Relaxed crystal structures

YPd2Ga2 (I4/mmm), relaxed in r2SCAN:
{"group": "I4/mmm", "cell": {"a": 4.158, "c": 10.519}, "sites": [["Y", "2a", 0, 0, 0], ["Pd", "4d", 0, 0.5, 0.25], ["Ga", "4e", 0, 0, 0.3818]]}

YCu2Ga2 (I4/mmm), relaxed in r2SCAN:
{"group": "I4/mmm", "cell": {"a": 4.136, "c": 9.871}, "sites": [["Y", "2a", 0, 0, 0], ["Cu", "4d", 0, 0.5, 0.25], ["Ga", "4e", 0, 0, 0.3754]]}

YRh2Ga2 (I4/mmm), relaxed in r2SCAN:
{"group": "I4/mmm", "cell": {"a": 4.218, "c": 9.909}, "sites": [["Y", "2a", 0, 0, 0], ["Rh", "4d", 0, 0.5, 0.25], ["Ga", "4e", 0, 0, 0.3736]]}

YAu2Ga2 (I4/mmm), relaxed in r2SCAN:
{"group": "I4/mmm", "cell": {"a": 4.39, "c": 10.156}, "sites": [["Y", "2a", 0, 0, 0], ["Au", "4d", 0, 0.5, 0.25], ["Ga", "4e", 0, 0, 0.3819]]}
